Relaxed surfaces of YSn2 (Cmcm)

Miller indices refer to the conventional cell with roughly a = 4.4 Å, b = 16.6 Å, c = 4.3 Å. A slab's termination, or an adsorbate's site, needn't be the most stable one. Unless it was free, the lattice is the bulk crystal's, which may come from another functional.

A (010) slab with Sn4 beyond the crystal's formula (Sn8Y2), relaxed in r2SCAN:
10
Lattice="4.3233 0 0 0 4.3943 0 0 0 26.9918" pbc="T T F"
Sn 1.081 0 8.17
Sn 3.242 2.197 8.182
Sn 1.081 2.197 10.514
Y 3.242 0 11.035
Sn 1.081 0 13.502
Sn 3.242 2.197 13.489
Y 1.081 2.197 15.956
Sn 3.242 0 16.478
Sn 1.081 0 18.81
Sn 3.242 2.197 18.821

A (010) slab with Sn4 beyond the crystal's formula (Sn8Y2), relaxed in r2SCAN:
10
Lattice="4.3233 0 0 0 4.3943 0 0 0 28.5996" pbc="T T F"
Sn 3.242 0 7.938
Sn 1.081 0 10.109
Sn 3.242 2.197 10.082
Y 1.081 2.197 12.594
Sn 3.242 0 13.308
Sn 1.081 0 15.291
Y 3.242 2.197 16.006
Sn 3.242 0 18.49
Sn 1.081 2.197 18.517
Sn 1.081 0 20.662

A (010) slab with Sn2 beyond the crystal's formula (Sn6Y2), relaxed in r2SCAN:
8
Lattice="4.3233 0 0 0 4.3943 0 0 0 23.6771" pbc="T T F"
Sn 3.242 0 7.691
Sn 1.081 2.197 8.006
Y 1.081 0 10.361
Sn 3.242 2.197 10.672
Sn 1.081 2.197 13.005
Y 3.242 0 13.316
Sn 3.242 2.197 15.671
Sn 1.081 0 15.986

A (010) slab with Y beyond the crystal's formula (Sn6Y4), relaxed in r2SCAN:
10
Lattice="4.3233 0 0 0 4.3943 0 0 0 26.9918" pbc="T T F"
Y 1.081 0 8.017
Sn 3.242 2.197 8.23
Sn 1.081 2.197 10.426
Y 3.242 0 11.026
Sn 1.081 0 13.518
Sn 3.242 2.197 13.474
Y 1.081 2.197 15.965
Sn 3.242 0 16.565
Sn 1.081 0 18.762
Y 3.242 2.197 18.974

A (010) slab with Sn2 beyond the crystal's formula (Sn14Y6), relaxed in r2SCAN:
20
Lattice="4.3943 0 0 0 8.6466 0 0 0 26.9918" pbc="T T F"
Y 0 3.224 7.963
Sn 0 7.496 8.023
Sn 2.197 5.335 8.27
Sn 2.197 1.118 8.359
Sn 2.197 3.256 10.421
Sn 2.197 7.556 10.489
Y 0 1.072 11.008
Y 0 5.406 11.025
Sn 2.197 1.084 13.452
Sn 0 3.239 13.539
Sn 2.197 5.398 13.512
Sn 0 7.572 13.48
Y 2.197 3.252 15.984
Y 2.197 7.564 15.967
Sn 0 5.414 16.503
Sn 0 1.067 16.57
Sn 0 3.205 18.633
Sn 0 7.635 18.722
Y 2.197 1.099 19.028
Sn 2.197 5.474 18.969
